Relaxed surfaces of CoPd8 (I4/mmm)

Miller indices refer to the conventional cell with roughly a = 8.3 Å, c = 3.9 Å. A slab's termination, or an adsorbate's site, needn't be the most stable one. Unless it was free, the lattice is the bulk crystal's, which may come from another functional.

A (301) slab with OH added as an adsorbate (4 Co, 1 H, 1 O and 32 Pd atoms, net moment 21.6 μB), relaxed in RPBE with the first 18 atoms held:
38
Lattice="4.1978 7.235 0 -4.1978 7.235 0 0 0 21.1732" pbc="T T F"
Pd 0 3.244 5.912
Pd -1.378 5.693 5.889
Pd 1.378 5.693 5.889
Pd -2.757 8.061 5.92
Pd 2.757 8.061 5.92
Pd -1.357 10.454 5.932
Pd 1.357 10.454 5.932
Pd 0 12.861 5.965
Co 0 8.043 6.099
Pd 0 1.602 8.234
Pd -1.434 4.036 8.196
Pd 1.434 4.036 8.196
Pd -2.829 6.432 8.236
Pd 2.829 6.432 8.236
Pd 0 6.45 8.184
Pd -1.378 8.884 8.185
Pd 1.378 8.884 8.185
Co 0 11.264 8.177
Pd 0 9.676 10.43
Pd -1.366 12.079 10.424
Pd 1.366 12.079 10.424
Co 0 0.01 10.486
Pd -1.358 2.401 10.511
Pd 1.358 2.401 10.511
Pd 0 4.805 10.507
Pd -1.431 7.243 10.462
Pd 1.431 7.243 10.462
Pd -2.832 8.032 12.71
Pd 0 8.034 12.741
Pd 2.832 8.032 12.71
Pd -1.414 10.45 12.732
Pd 1.414 10.45 12.732
Pd 0 12.881 12.69
Co 0 3.252 12.766
Pd -1.387 5.605 12.753
Pd 1.387 5.605 12.753
O 0 3.134 14.587
H 0 3.998 15.036

A (301) slab with OH added as an adsorbate (4 Co, 1 H, 1 O and 32 Pd atoms, net moment 21.2 μB), relaxed in RPBE with the first 18 atoms held:
38
Lattice="4.1978 7.235 0 -4.1978 7.235 0 0 0 21.1732" pbc="T T F"
Pd 0 3.244 5.912
Pd -1.378 5.693 5.889
Pd 1.378 5.693 5.889
Pd -2.757 8.061 5.92
Pd 2.757 8.061 5.92
Pd -1.357 10.454 5.932
Pd 1.357 10.454 5.932
Pd 0 12.861 5.965
Co 0 8.043 6.099
Pd 0 1.602 8.234
Pd -1.434 4.036 8.196
Pd 1.434 4.036 8.196
Pd -2.829 6.432 8.236
Pd 2.829 6.432 8.236
Pd 0 6.45 8.184
Pd -1.378 8.884 8.185
Pd 1.378 8.884 8.185
Co 0 11.264 8.177
Pd 0.009 9.665 10.42
Pd -1.367 12.075 10.433
Pd 1.364 12.076 10.423
Co 0.002 0.003 10.488
Pd -1.364 2.386 10.504
Pd 1.362 2.398 10.508
Pd -0.004 4.806 10.5
Pd -1.43 7.244 10.461
Pd 1.441 7.214 10.502
Co -0.012 3.19 12.699
Pd -1.424 5.639 12.734
Pd 0.008 8.041 12.749
Pd 2.844 8.048 12.734
Pd -2.837 8.057 12.723
Pd -1.355 10.434 12.704
Pd 1.444 10.453 12.732
Pd -0.001 12.888 12.697
Pd 1.369 5.595 12.838
O 0.492 4.024 14.331
H 1.167 3.55 14.852

A (301) slab (4 Co and 32 Pd atoms, net moment 20 μB), relaxed in r2SCAN:
36
Lattice="8.2475 0 0 4.1238 7.1238 0 0 0 21.056" pbc="T T F"
Pd 6.892 5.583 7.143
Pd 9.603 5.583 7.143
Pd 1.409 0.799 7.176
Pd 6.839 0.799 7.176
Pd 2.781 3.163 7.183
Pd 5.466 3.163 7.183
Pd 8.248 3.186 7.175
Pd 4.124 5.535 7.207
Co 4.124 0.781 7.306
Pd 2.771 1.614 9.389
Pd 5.476 1.614 9.389
Co 4.124 3.965 9.376
Pd 6.841 3.965 9.418
Pd 9.654 3.965 9.418
Pd 5.469 6.324 9.441
Pd 8.248 6.345 9.391
Pd 11.026 6.324 9.441
Pd 8.248 1.569 9.452
Pd 2.717 0.001 11.638
Pd 5.53 0.001 11.638
Pd 4.124 2.397 11.604
Pd 2.779 4.766 11.615
Pd 5.469 4.766 11.615
Co 0 0.001 11.68
Pd 6.895 2.352 11.667
Pd 9.6 2.352 11.667
Pd 8.248 4.745 11.665
Co 8.248 3.185 13.75
Pd 4.124 5.554 13.849
Pd 1.342 0.803 13.873
Pd 4.124 0.78 13.881
Pd 6.905 0.803 13.873
Pd 2.715 3.167 13.88
Pd 5.532 3.167 13.88
Pd 6.892 5.507 13.913
Pd 9.603 5.507 13.913

A (301) slab with O added as an adsorbate (4 Co, 1 O and 32 Pd atoms, net moment 19.8 μB), relaxed in r2SCAN with the first 18 atoms held:
37
Lattice="4.1238 7.1238 0 -4.1238 7.1238 0 0 0 21.056" pbc="T T F"
Pd 0 3.186 5.925
Pd -1.355 5.583 5.893
Pd 1.355 5.583 5.893
Pd -2.715 7.923 5.926
Pd 2.715 7.923 5.926
Pd -1.342 10.287 5.933
Pd 1.342 10.287 5.933
Pd 0 12.659 5.957
Co 0 7.905 6.056
Pd 0 6.345 8.141
Pd -1.352 8.738 8.139
Pd 1.352 8.738 8.139
Co 0 11.089 8.126
Pd 0 1.569 8.202
Pd -1.407 3.965 8.168
Pd 1.407 3.965 8.168
Pd -2.779 6.324 8.191
Pd 2.779 6.324 8.191
Pd 1.353 2.347 10.425
Pd -1.351 2.351 10.419
Pd -0.003 4.737 10.415
Pd -1.408 7.113 10.398
Pd 1.402 7.123 10.376
Co 4.118 7.123 10.42
Pd 0.005 9.515 10.371
Pd -1.341 11.883 10.355
Pd 1.35 11.884 10.368
Co 0.08 3.133 12.575
Pd 1.38 5.524 12.642
Pd -2.78 7.916 12.623
Pd -0.01 7.906 12.63
Pd 2.776 7.897 12.609
Pd -1.401 10.286 12.629
Pd -0.02 12.688 12.593
Pd -1.356 5.579 12.728
Pd 1.338 10.245 12.692
O -1.175 3.816 13.685

A (301) slab with O added as an adsorbate (4 Co, 1 O and 32 Pd atoms, net moment 20.1 μB), relaxed in r2SCAN with the first 18 atoms held:
37
Lattice="4.1238 7.1238 0 -4.1238 7.1238 0 0 0 21.056" pbc="T T F"
Pd 0 3.186 5.925
Pd -1.355 5.583 5.893
Pd 1.355 5.583 5.893
Pd -2.715 7.923 5.926
Pd 2.715 7.923 5.926
Pd -1.342 10.287 5.933
Pd 1.342 10.287 5.933
Pd 0 12.659 5.957
Co 0 7.905 6.056
Pd 0 6.345 8.141
Pd -1.352 8.738 8.139
Pd 1.352 8.738 8.139
Co 0 11.089 8.126
Pd 0 1.569 8.202
Pd -1.407 3.965 8.168
Pd 1.407 3.965 8.168
Pd -2.779 6.324 8.191
Pd 2.779 6.324 8.191
Pd 0 9.518 10.334
Co 0 0 10.426
Pd -1.351 2.348 10.42
Pd 1.351 2.348 10.42
Pd 0 4.737 10.428
Pd -1.407 7.114 10.393
Pd 1.407 7.114 10.393
Pd -1.346 11.888 10.364
Pd 1.346 11.888 10.364
Co 0 3.039 12.573
Pd -2.777 7.907 12.626
Pd 0 7.935 12.62
Pd 2.777 7.907 12.626
Pd -1.383 10.282 12.614
Pd 1.383 10.282 12.614
Pd 0 12.675 12.607
Pd -1.405 5.553 12.736
Pd 1.405 5.553 12.736
O 0 4.428 13.695

A (301) slab with CO added as an adsorbate (1 C, 4 Co, 1 O and 32 Pd atoms, net moment 19.2 μB), relaxed in r2SCAN with the first 18 atoms held:
38
Lattice="4.1238 7.1238 0 -4.1238 7.1238 0 0 0 21.056" pbc="T T F"
Pd 0 3.186 5.925
Pd -1.355 5.583 5.893
Pd 1.355 5.583 5.893
Pd -2.715 7.923 5.926
Pd 2.715 7.923 5.926
Pd -1.342 10.287 5.933
Pd 1.342 10.287 5.933
Pd 0 12.659 5.957
Co 0 7.905 6.056
Pd 0 6.345 8.141
Pd -1.352 8.738 8.139
Pd 1.352 8.738 8.139
Co 0 11.089 8.126
Pd 0 1.569 8.202
Pd -1.407 3.965 8.168
Pd 1.407 3.965 8.168
Pd -2.779 6.324 8.191
Pd 2.779 6.324 8.191
Co 0 0.004 10.423
Pd -1.353 2.357 10.427
Pd 1.353 2.357 10.427
Pd 0 4.745 10.417
Pd -1.406 7.124 10.393
Pd 1.406 7.124 10.393
Pd 0 9.511 10.361
Pd -1.347 11.886 10.372
Pd 1.347 11.886 10.372
Co 0 3.195 12.511
Pd -2.794 7.932 12.619
Pd 2.794 7.932 12.619
Pd 0 12.706 12.592
Pd -1.358 5.504 12.666
Pd 1.358 5.504 12.667
Pd 0 7.888 12.71
Pd -1.393 10.302 12.704
Pd 1.393 10.302 12.704
C 0 9.477 13.991
O 0 9.489 15.166

A (301) slab with CO added as an adsorbate (1 C, 4 Co, 1 O and 32 Pd atoms, net moment 19.2 μB), relaxed in r2SCAN with the first 18 atoms held:
38
Lattice="4.1238 7.1238 0 -4.1238 7.1238 0 0 0 21.056" pbc="T T F"
Pd 0 3.186 5.925
Pd -1.355 5.583 5.893
Pd 1.355 5.583 5.893
Pd -2.715 7.923 5.926
Pd 2.715 7.923 5.926
Pd -1.342 10.287 5.933
Pd 1.342 10.287 5.933
Pd 0 12.659 5.957
Co 0 7.905 6.056
Pd 0 6.345 8.141
Pd -1.352 8.738 8.139
Pd 1.352 8.738 8.139
Co 0 11.089 8.126
Pd 0 1.569 8.202
Pd -1.407 3.965 8.168
Pd 1.407 3.965 8.168
Pd -2.779 6.324 8.191
Pd 2.779 6.324 8.191
Co 0 0.017 10.407
Pd -1.357 2.365 10.43
Pd 1.357 2.365 10.43
Pd 0 4.744 10.414
Pd -1.411 7.126 10.382
Pd 1.411 7.126 10.382
Pd 0 9.518 10.357
Pd -1.34 11.899 10.385
Pd 1.34 11.899 10.385
Co 0 3.187 12.512
Pd -2.784 7.912 12.614
Pd 0 7.862 12.623
Pd 2.784 7.912 12.614
Pd -1.344 5.503 12.666
Pd 1.344 5.503 12.666
Pd -1.403 10.268 12.695
Pd 1.403 10.268 12.695
Pd 0 12.683 12.718
C 0 11.027 13.985
O 0 11.057 15.158

A (101) slab (3 Co and 24 Pd atoms, net moment 14.9 μB), relaxed in r2SCAN with the first 9 atoms held:
27
Lattice="6.1449 0 0 0.6101 6.1145 0 0 0 23.641" pbc="T T F"
Pd 1.824 1.651 10.645
Pd 6.145 3.747 10.671
Pd 4.339 5.743 10.671
Pd 5.535 1.263 11.815
Pd 3.711 3.359 11.84
Pd 1.806 5.382 11.815
Pd 3.101 0.91 12.996
Pd 1.214 2.995 12.996
Co 5.535 5.01 12.996
Pd 3.051 2.761 7.243
Pd 4.923 0.704 7.277
Pd 1.19 4.828 7.277
Pd 2.411 0.354 8.276
Pd 0.592 2.364 8.276
Pd 4.894 4.43 8.316
Co 0.01 0.009 9.483
Pd 4.329 2.019 9.522
Pd 2.439 4.107 9.522
Pd 0.597 0.54 14.14
Pd 4.931 2.617 14.139
Pd 3.094 4.647 14.139
Pd 4.331 0.177 15.374
Pd 2.521 2.282 15.442
Pd 0.607 4.292 15.374
Co 4.343 3.931 16.205
Pd 6.125 1.899 16.429
Pd 2.498 5.906 16.429

A (001) slab (6 Co and 48 Pd atoms, net moment 28.3 μB), relaxed in r2SCAN:
54
Lattice="8.2475 0 0 0 8.2475 0 0 0 23.9615" pbc="T T F"
Pd 2.694 0 7.148
Pd 5.554 0 7.148
Pd 0 2.694 7.148
Pd 0 5.554 7.148
Pd 2.785 2.785 7.175
Pd 5.463 2.785 7.175
Pd 2.785 5.463 7.175
Pd 5.463 5.463 7.175
Co 0 0 7.388
Co 4.124 4.124 9.031
Pd 1.359 1.359 9.084
Pd 4.124 1.386 9.083
Pd 6.889 1.359 9.084
Pd 1.386 4.124 9.083
Pd 6.861 4.124 9.083
Pd 1.359 6.889 9.084
Pd 4.124 6.861 9.083
Pd 6.889 6.889 9.084
Co 0 0 10.993
Pd 2.714 0 11.019
Pd 5.533 0 11.019
Pd 0 2.714 11.019
Pd 2.784 2.784 11.009
Pd 5.464 2.784 11.009
Pd 0 5.533 11.019
Pd 2.784 5.464 11.009
Pd 5.464 5.464 11.009
Pd 4.124 1.41 12.943
Pd 1.41 4.124 12.943
Pd 6.838 4.124 12.943
Pd 4.124 6.838 12.943
Pd 1.34 1.34 12.952
Pd 6.907 1.34 12.952
Co 4.124 4.124 12.968
Pd 1.34 6.907 12.952
Pd 6.907 6.907 12.952
Co 0 0 14.931
Pd 2.737 0 14.878
Pd 5.51 0 14.878
Pd 0 2.737 14.878
Pd 2.765 2.765 14.878
Pd 5.483 2.765 14.878
Pd 0 5.51 14.878
Pd 2.765 5.483 14.878
Pd 5.483 5.483 14.878
Co 4.124 4.124 16.573
Pd 1.339 1.339 16.786
Pd 6.908 1.339 16.786
Pd 4.124 1.43 16.813
Pd 1.43 4.124 16.813
Pd 6.818 4.124 16.813
Pd 4.124 6.818 16.813
Pd 1.339 6.908 16.786
Pd 6.908 6.908 16.786

A (112) slab (6 Co and 48 Pd atoms, net moment 29 μB), relaxed in r2SCAN:
54
Lattice="6.1449 0 0 0 11.6637 0 0 0 24.6795" pbc="T T F"
Pd 4.457 1.817 7.226
Pd 4.457 9.847 7.226
Pd 4.378 5.832 7.312
Pd 6.142 3.904 7.798
Pd 6.142 7.76 7.798
Co 6.104 0 7.986
Pd 1.784 1.862 8.299
Pd 1.791 5.832 8.3
Pd 1.784 9.802 8.299
Pd 3.647 3.837 8.917
Pd 3.647 7.827 8.917
Pd 3.668 0 9.002
Pd 5.536 1.908 9.646
Co 5.558 5.832 9.55
Pd 5.536 9.756 9.646
Pd 1.219 0 10.245
Pd 1.237 3.89 10.181
Pd 1.237 7.773 10.181
Pd 3.139 5.832 10.744
Pd 3.092 1.916 10.828
Pd 3.092 9.748 10.828
Co 4.928 0 11.45
Pd 4.925 3.936 11.401
Pd 4.925 7.727 11.401
Pd 0.588 5.832 11.977
Pd 0.598 1.917 12.058
Pd 0.598 9.746 12.058
Pd 2.496 3.915 12.622
Pd 2.496 7.749 12.622
Pd 2.506 0 12.702
Co 4.311 5.832 13.23
Pd 4.314 1.895 13.279
Pd 4.314 9.768 13.279
Pd 6.1 0 13.935
Pd 0.002 3.916 13.851
Pd 0.002 7.748 13.851
Pd 1.875 5.832 14.435
Pd 1.857 1.942 14.499
Pd 1.857 9.722 14.499
Pd 3.703 3.924 15.034
Pd 3.703 7.74 15.034
Co 3.681 0 15.129
Pd 5.571 5.832 15.677
Pd 5.592 1.995 15.763
Pd 5.592 9.669 15.763
Pd 1.304 0 16.379
Pd 1.31 3.97 16.38
Pd 1.31 7.694 16.38
Co 3.135 5.832 16.693
Pd 3.097 1.928 16.881
Pd 3.097 9.736 16.881
Pd 4.861 0 17.367
Pd 4.782 4.015 17.453
Pd 4.782 7.649 17.453

A (101) slab (6 Co and 48 Pd atoms, net moment 29.2 μB), relaxed in r2SCAN:
54
Lattice="8.2475 0 0 0 9.1114 0 0 0 24.7962" pbc="T T F"
Pd 2.684 9.085 7.266
Pd 5.564 9.085 7.266
Co 0 0.044 7.508
Pd 1.346 2.081 8.317
Pd 4.124 2.074 8.298
Pd 6.902 2.081 8.317
Pd 0 6.708 8.326
Pd 2.778 6.617 8.381
Pd 5.469 6.617 8.381
Pd 0 4.149 9.402
Pd 2.77 4.173 9.373
Pd 5.478 4.173 9.373
Pd 1.371 8.707 9.572
Pd 4.124 8.66 9.569
Pd 6.877 8.707 9.572
Co 0 1.668 10.582
Pd 2.724 1.671 10.633
Pd 5.523 1.671 10.633
Pd 1.41 6.172 10.672
Co 4.124 6.193 10.655
Pd 6.838 6.172 10.672
Pd 1.345 3.698 11.785
Pd 6.903 3.698 11.785
Pd 4.124 3.776 11.754
Pd 0 8.263 11.849
Pd 2.785 8.229 11.882
Pd 5.462 8.229 11.882
Pd 4.124 1.23 12.947
Pd 1.339 1.265 12.914
Pd 6.909 1.265 12.914
Pd 0 5.718 13.042
Pd 2.779 5.796 13.011
Pd 5.468 5.796 13.011
Co 0 3.3 14.141
Pd 2.714 3.321 14.124
Pd 5.534 3.321 14.124
Pd 1.399 7.822 14.163
Co 4.124 7.826 14.214
Pd 6.848 7.822 14.163
Pd 0 0.834 15.228
Pd 2.753 0.787 15.224
Pd 5.494 0.787 15.224
Pd 1.354 5.32 15.423
Pd 4.124 5.344 15.394
Pd 6.893 5.32 15.423
Pd 1.345 2.876 16.416
Pd 6.902 2.876 16.416
Pd 4.124 2.786 16.47
Pd 0 7.419 16.498
Pd 2.778 7.412 16.479
Pd 5.469 7.412 16.479
Co 4.124 0.338 17.288
Pd 1.44 0.409 17.53
Pd 6.807 0.409 17.53

A (100) slab (3 Co and 24 Pd atoms, net moment 15.4 μB), relaxed in r2SCAN:
27
Lattice="3.8726 0 0 0 8.2475 0 0 0 25.339" pbc="T T F"
Pd 0 0 7.227
Pd 0 2.81 7.247
Pd 0 5.438 7.247
Pd 1.936 1.387 8.525
Co 1.936 4.124 8.536
Pd 1.936 6.861 8.525
Pd 0 2.777 9.879
Pd 0 5.471 9.879
Pd 0 0 9.961
Pd 1.936 1.344 11.331
Pd 1.936 4.124 11.281
Pd 1.936 6.903 11.331
Co 0 0 12.67
Pd 0 2.717 12.67
Pd 0 5.531 12.67
Pd 1.936 1.344 14.008
Pd 1.936 6.903 14.008
Pd 1.936 4.124 14.058
Pd 0 0 15.378
Pd 0 2.777 15.46
Pd 0 5.471 15.46
Pd 1.936 1.387 16.814
Co 1.936 4.124 16.803
Pd 1.936 6.861 16.814
Pd 0 0 18.112
Pd 0 2.81 18.092
Pd 0 5.438 18.092

A (310) slab (8 Co and 64 Pd atoms, net moment 38.6 μB), relaxed in r2SCAN:
72
Lattice="7.7452 0 0 1.9363 13.0405 0 0 0 24.7124" pbc="T T F"
Pd 3.868 8.637 7.341
Pd 7.75 8.642 7.33
Co 7.746 0.021 7.554
Pd 3.791 11.328 8.003
Pd 7.826 11.328 8.002
Pd 3.873 2.627 8.112
Pd 7.746 2.553 8.065
Pd 1.932 6.969 8.118
Pd 5.813 6.995 8.123
Pd 1.981 0.879 8.808
Pd 5.765 0.879 8.807
Pd 3.877 5.272 8.861
Pd 7.742 5.257 8.861
Pd 1.936 9.571 8.899
Pd 5.809 9.616 8.863
Pd 1.926 3.502 9.742
Pd 5.819 3.498 9.744
Pd 5.809 12.202 9.672
Co 3.872 7.816 9.771
Co 7.746 7.82 9.753
Pd 1.937 12.166 9.832
Pd 1.937 6.086 10.626
Pd 5.809 6.085 10.621
Pd 3.888 10.393 10.621
Pd 7.73 10.392 10.618
Pd 3.871 1.765 10.658
Pd 7.747 1.754 10.653
Pd 1.941 8.668 11.45
Pd 5.805 8.665 11.434
Pd 1.955 0.026 11.498
Pd 5.79 0.028 11.495
Pd 3.872 4.3 11.499
Pd 7.746 4.305 11.508
Pd 3.873 6.964 12.327
Pd 7.744 6.975 12.3
Co 1.922 2.608 12.356
Co 5.824 2.608 12.356
Pd 1.937 11.282 12.412
Pd 5.808 11.292 12.386
Pd 3.873 0.916 13.214
Pd 7.745 0.911 13.204
Pd 1.955 5.188 13.217
Pd 5.79 5.19 13.215
Pd 3.876 9.592 13.279
Pd 7.741 9.589 13.263
Pd 3.874 3.451 14.054
Pd 7.744 3.463 14.059
Pd 1.951 7.864 14.094
Pd 5.793 7.863 14.092
Pd 3.873 12.171 14.091
Pd 7.745 12.17 14.087
Pd 7.745 6.091 14.88
Co 5.809 10.441 14.942
Pd 1.926 1.718 14.969
Pd 5.819 1.714 14.971
Pd 3.872 6.055 15.04
Co 1.935 10.437 14.959
Pd 3.872 8.641 15.85
Pd 7.746 8.685 15.814
Pd 1.98 4.338 15.905
Pd 5.764 4.337 15.905
Pd 1.94 13 15.852
Pd 5.804 12.985 15.851
Pd 3.872 2.589 16.6
Pd 7.745 2.663 16.648
Pd 3.869 11.261 16.589
Pd 7.749 11.288 16.594
Pd 1.855 6.929 16.71
Pd 5.89 6.929 16.71
Co 7.745 5.195 17.158
Pd 1.931 9.615 17.382
Pd 5.814 9.619 17.371

A (111) slab (7 Co and 56 Pd atoms, net moment 35.3 μB), relaxed in r2SCAN with the first 21 atoms held:
63
Lattice="9.1114 0 0 -1.6459 8.9615 0 0 0 25.0215" pbc="T T F"
Pd 2.91 2.665 10.879
Pd 5.37 5.618 10.879
Pd -1.251 8.632 10.869
Co 7.465 1.371 11.429
Pd 0.869 4.39 11.429
Pd 3.305 7.314 11.429
Pd 2.91 0.077 11.979
Pd 5.424 3.072 11.989
Pd 7.915 6.086 11.979
Pd 0.814 1.823 12.492
Pd 3.305 4.837 12.482
Pd 5.82 7.831 12.492
Pd 5.424 0.594 13.042
Pd 7.861 3.519 13.042
Co 1.264 6.538 13.042
Pd 3.359 2.29 13.592
Pd 5.82 5.244 13.592
Pd -0.777 8.238 13.603
Pd 7.861 1.042 14.095
Pd 1.264 4.036 14.105
Pd 3.724 6.989 14.105
Pd 0.045 2.355 7.242
Pd 5.157 8.491 7.242
Pd 2.495 5.512 7.298
Pd 4.574 1.264 7.746
Pd 7.049 4.234 7.746
Pd 0.365 7.286 7.698
Pd 2.493 3.011 8.201
Pd 4.954 5.966 8.201
Co 9.098 0.011 8.306
Pd 0.401 4.705 8.721
Pd 2.911 7.717 8.721
Pd 7.041 1.725 8.765
Pd 2.419 0.474 9.2
Pd 4.921 3.491 9.23
Pd 7.436 6.497 9.2
Co 2.907 5.169 9.777
Pd 0.38 2.174 9.853
Pd 5.396 8.195 9.853
Pd 4.986 0.93 10.384
Pd 7.452 3.89 10.384
Pd 0.875 6.861 10.354
Pd -0.76 5.759 14.649
Pd 1.664 8.669 14.649
Co 5.824 2.738 14.672
Pd 1.267 1.45 15.199
Pd 3.785 4.438 15.153
Pd 6.268 7.453 15.199
Pd 1.72 6.157 15.74
Pd 5.818 0.199 15.754
Pd 8.321 3.204 15.754
Co -0.36 7.891 16.232
Pd 3.763 1.909 16.334
Pd 6.267 4.916 16.334
Pd 8.28 0.692 16.803
Pd 1.738 3.655 16.86
Pd 4.185 6.592 16.86
Pd 6.207 2.42 17.229
Pd -0.335 5.447 17.268
Pd 2.048 8.307 17.268
Co 4.204 4.089 17.541
Pd 1.621 0.962 17.773
Pd 6.812 7.193 17.773
